Relaxed surfaces of TaScZr6C8 (Fm-3m)

Miller indices refer to the conventional cell with roughly a = 9.3 Å. A slab's termination, or an adsorbate's site, needn't be the most stable one. Unless it was free, the lattice is the bulk crystal's, which may come from another functional.

A (100) slab (24 C, 3 Sc, 3 Ta and 18 Zr atoms), relaxed in r2SCAN with the first 16 atoms held:
48
Lattice="6.6066 0 0 0 6.6066 0 0 0 26.7427" pbc="T T F"
Sc 0 0 12.172
Zr 3.303 0 12.172
C 1.697 1.697 12.172
C 4.91 1.697 12.172
Zr 0 3.303 12.172
Ta 3.303 3.303 12.172
C 1.697 4.91 12.172
C 4.91 4.91 12.172
C 3.303 3.303 14.444
C 3.303 0 14.507
Zr 1.652 1.652 14.507
Zr 4.955 1.652 14.507
C 0 3.303 14.507
Zr 1.652 4.955 14.507
Zr 4.955 4.955 14.507
C 0 0 14.571
C 1.589 1.589 7.519
C 5.018 1.589 7.519
C 1.589 5.018 7.519
C 5.018 5.018 7.519
Zr 3.303 0 7.553
Zr 0 3.303 7.553
Sc 3.303 3.303 7.554
Ta 0 0 7.712
C 0 0 9.772
C 3.303 0 9.81
C 0 3.303 9.81
Zr 1.665 1.665 9.859
Zr 4.941 1.665 9.859
C 3.303 3.303 9.89
Zr 1.665 4.941 9.859
Zr 4.941 4.941 9.859
Ta 0 0 16.829
Zr 3.303 0 16.821
Zr 0 3.303 16.821
Sc 3.303 3.303 16.813
C 1.606 1.606 16.858
C 5 1.606 16.858
C 1.606 5 16.858
C 5 5 16.858
C 0 0 19.075
Zr 1.654 1.654 19.09
Zr 4.953 1.654 19.09
Zr 1.654 4.953 19.09
Zr 4.953 4.953 19.09
C 3.303 0 19.169
C 0 3.303 19.169
C 3.303 3.303 19.168

A (210) slab (40 C, 5 Sc, 5 Ta and 30 Zr atoms), relaxed in r2SCAN with the first 24 atoms held:
80
Lattice="9.3431 0 0 -4.6716 10.4459 0 0 0 25.4459" pbc="T T F"
C 0 2.032 11.65
Zr 2.336 2.089 11.678
C 4.672 2.146 11.707
Zr 7.007 2.089 11.678
C -2.336 7.312 11.678
Zr 0 7.312 11.678
C 2.336 7.312 11.678
Zr 4.672 7.312 11.678
Sc 0 4.178 12.723
C 2.4 4.178 12.723
Ta 4.672 4.178 12.723
C 6.944 4.178 12.723
Zr -2.336 9.401 12.723
Zr 2.336 9.401 12.723
C 4.672 9.43 12.666
C 0 9.373 12.78
C 4.672 6.211 13.739
Zr 0 1.045 13.768
C 2.336 1.045 13.768
Zr 4.672 1.045 13.768
C 7.007 1.045 13.768
Zr -2.336 6.268 13.768
C 0 6.325 13.796
Zr 2.336 6.268 13.768
Zr 2.147 4.397 7.571
Zr 7.197 4.399 7.571
C 0 4.491 7.609
C 4.671 0.633 8.463
C -2.257 6.237 8.546
C 2.257 6.235 8.548
C 0.003 9.754 8.597
C 0.001 1.023 8.686
Zr 2.21 1.021 8.659
Zr 7.134 1.026 8.659
Sc 4.673 6.285 8.686
Ta 0 6.222 8.781
C 0.001 8.489 9.129
C 2.346 3.084 9.402
C 6.999 3.087 9.403
Zr 0 3.11 9.59
Zr 4.674 3.083 9.639
C 4.671 8.302 9.602
Zr -2.407 8.262 9.666
Zr 2.409 8.264 9.663
C -2.415 10.444 10.543
C 2.418 10.445 10.544
C 0.001 5.256 10.594
Ta 4.668 10.442 10.633
C 4.67 5.138 10.66
Zr 2.362 5.202 10.692
Zr 6.983 5.201 10.693
Sc 4.674 0.039 10.784
Ta 0 8.353 14.734
Zr 2.361 3.19 14.813
Zr 6.976 3.206 14.826
C -2.274 8.345 14.823
C 2.272 8.381 14.802
Sc 4.676 8.36 14.75
C 4.667 3.176 14.859
C 0.003 3.083 14.996
Zr 4.658 5.31 15.747
Zr 0.014 5.317 15.773
C 2.35 5.273 15.837
Zr -2.308 10.435 15.778
Zr 2.306 10.394 15.831
C -2.337 5.331 15.867
C -0.001 0.048 16.001
C -0.004 10.385 15.954
Ta 0.238 1.98 16.704
Zr 2.338 7.283 16.744
Sc 4.465 2.038 16.777
Zr -2.341 7.276 16.764
C 2.219 1.963 16.865
C 0.005 7.356 16.864
C 4.674 7.369 16.945
C 6.596 2.215 17.355
C 7.783 2.337 17.761
Zr 0.167 9.236 17.832
C 2.318 9.228 17.83
Zr 4.475 9.254 17.869

A (310) slab (56 C, 7 Sc, 7 Ta and 42 Zr atoms), relaxed in r2SCAN with the first 48 atoms held:
112
Lattice="9.3431 0 0 0 14.7728 0 0 0 24.6628" pbc="T T F"
Sc 0 4.432 10.455
C 2.4 4.432 10.455
Ta 4.672 4.432 10.455
C 6.944 4.432 10.455
Zr 0 11.818 10.455
C 2.336 11.818 10.455
Zr 4.672 11.818 10.455
C 7.007 11.818 10.455
C 0 14.054 11.133
Zr 2.336 6.648 11.193
C 4.672 6.587 11.173
Zr 7.007 6.648 11.193
C 0 6.708 11.213
Zr 2.336 14.034 11.193
Zr 7.007 14.034 11.193
C 4.672 14.014 11.254
Zr 0 1.477 11.932
C 2.336 1.477 11.932
Zr 4.672 1.477 11.932
C 7.007 1.477 11.932
Ta 0 8.864 11.932
C 2.272 8.864 11.932
Sc 4.672 8.864 11.932
C 7.071 8.864 11.932
C 4.672 3.713 12.61
C 0 3.673 12.731
Zr 2.336 3.693 12.67
Zr 7.007 3.693 12.67
C 0 11.019 12.65
Zr 2.336 11.08 12.67
C 4.672 11.14 12.691
Zr 7.007 11.08 12.67
Zr 0 5.909 13.409
C 2.336 5.909 13.409
Zr 4.672 5.909 13.409
C 7.007 5.909 13.409
Sc 0 13.296 13.409
C 2.4 13.296 13.409
Ta 4.672 13.296 13.409
C 6.944 13.296 13.409
Zr 2.336 0.739 14.148
C 4.672 0.678 14.128
Zr 7.007 0.739 14.148
C 0 8.145 14.087
Zr 2.336 8.125 14.148
Zr 7.007 8.125 14.148
C 0 0.799 14.168
C 4.672 8.105 14.208
Zr 0 3.133 7.534
C 2.343 3.142 7.543
C 7 3.142 7.543
C 2.493 10.547 7.513
C 6.851 10.547 7.513
Sc 0 10.567 7.54
Zr 4.672 3.152 7.564
Ta 4.672 10.618 7.68
C 0 5.16 8.241
Zr 2.328 5.192 8.337
C 4.672 5.156 8.339
Zr 7.015 5.192 8.337
C 4.672 12.548 8.265
Zr 2.318 12.612 8.308
Zr 7.025 12.612 8.308
C 0 12.659 8.283
C 2.336 7.325 9.011
C 7.007 7.325 9.011
C 2.234 14.713 9.014
C 7.109 14.713 9.014
Zr 0 7.32 9.065
Zr 4.672 7.316 9.05
Sc 4.672 14.718 9.055
Ta 0 14.669 9.16
C 0 2.128 9.523
C 4.672 9.648 9.513
Zr 2.325 2.188 9.59
Zr 7.018 2.188 9.59
C 4.672 2.276 9.58
C 0 9.586 9.6
Zr 2.329 9.593 9.578
Zr 7.015 9.593 9.578
Ta 0 2.981 15.036
C 2.284 2.951 15.039
Sc 4.672 2.972 14.985
C 7.059 2.951 15.039
Zr 0 10.332 15.035
Zr 4.672 10.373 15.016
C 2.339 10.333 15.084
C 7.004 10.333 15.084
Zr 2.323 12.628 15.541
C 4.672 12.643 15.497
Zr 7.02 12.628 15.541
C 0 5.142 15.578
Zr 2.347 5.234 15.562
Zr 6.996 5.234 15.562
C 4.672 5.307 15.619
C 0 12.63 15.595
Ta 4.672 7.388 16.157
Sc 0 7.313 16.273
C 2.417 7.357 16.331
C 6.926 7.357 16.331
Zr 0 14.756 16.258
Zr 4.672 14.758 16.268
C 2.336 0.008 16.356
C 7.008 0.008 16.356
Zr 2.349 2.046 17.044
Zr 6.994 2.046 17.044
C 0 2.105 16.969
C 4.672 2.028 17.063
Zr 2.34 9.345 17.084
C 4.672 9.305 17.058
Zr 7.003 9.345 17.084
C 0 9.364 17.063

A (210) slab (40 C, 5 Sc, 5 Ta and 30 Zr atoms), relaxed in r2SCAN with the first 32 atoms held:
80
Lattice="9.3431 0 0 -4.6716 10.4459 0 0 0 24.4869" pbc="T T F"
C 4.672 3.162 10.605
C 0 3.105 10.719
Zr 2.336 3.134 10.662
Zr 7.007 3.134 10.662
C -2.272 8.357 10.662
Ta 0 8.357 10.662
C 2.272 8.357 10.662
Sc 4.672 8.357 10.662
Zr 2.336 0 11.707
Zr 7.007 0 11.707
C 0 0.057 11.735
C -2.336 5.223 11.707
Zr 0 5.223 11.707
C 2.336 5.223 11.707
Zr 4.672 5.223 11.707
C 0 10.389 11.678
C 0 7.341 12.694
Ta 0 2.089 12.751
C 2.272 2.089 12.751
Sc 4.672 2.089 12.751
C 7.071 2.089 12.751
Zr -2.336 7.312 12.751
Zr 2.336 7.312 12.751
C 4.672 7.284 12.809
C 0 4.121 13.768
Zr 2.336 4.178 13.796
C 4.672 4.235 13.825
Zr 7.007 4.178 13.796
C -2.336 9.401 13.796
Zr 0 9.401 13.796
C 2.336 9.401 13.796
Zr 4.672 9.401 13.796
C 0 2.251 7.603
Zr 2.342 2.276 7.592
C 4.672 2.322 7.621
Zr 7.002 2.276 7.592
C -2.325 7.442 7.598
Zr 0 7.441 7.627
C 2.325 7.442 7.598
Zr 4.672 7.427 7.595
C 2.425 4.103 8.61
C 6.919 4.103 8.61
C 4.672 9.289 8.586
Sc 0 4.145 8.669
Zr -2.348 9.33 8.666
C 0 9.286 8.669
Zr 2.348 9.33 8.666
Ta 4.672 4.065 8.757
C 4.672 6.191 9.446
Zr 0 1.047 9.488
Zr 4.672 1.002 9.513
C 2.339 1.056 9.461
C 7.004 1.056 9.461
Zr -2.345 6.236 9.508
Zr 2.345 6.236 9.508
C 0 6.321 9.518
C 0 1.088 14.922
Sc 0 6.298 14.916
C 4.672 1.018 14.992
Zr 2.33 1.074 14.952
Zr 7.013 1.074 14.952
C -2.394 6.282 14.962
C 2.394 6.282 14.962
Ta 4.672 6.294 14.96
Zr 0 3.214 15.793
Zr 4.672 3.219 15.805
Zr -2.344 8.421 15.813
Zr 2.344 8.421 15.813
C 4.672 8.38 15.842
C 2.335 3.252 15.876
C 7.008 3.252 15.876
C 0 8.481 15.861
Ta 0 10.285 16.699
Zr 2.319 5.129 16.843
Zr 7.024 5.129 16.843
C 4.672 5.18 16.77
Sc 4.672 10.304 16.849
C 0 5.11 16.864
C -2.175 10.325 16.877
C 2.175 10.325 16.877
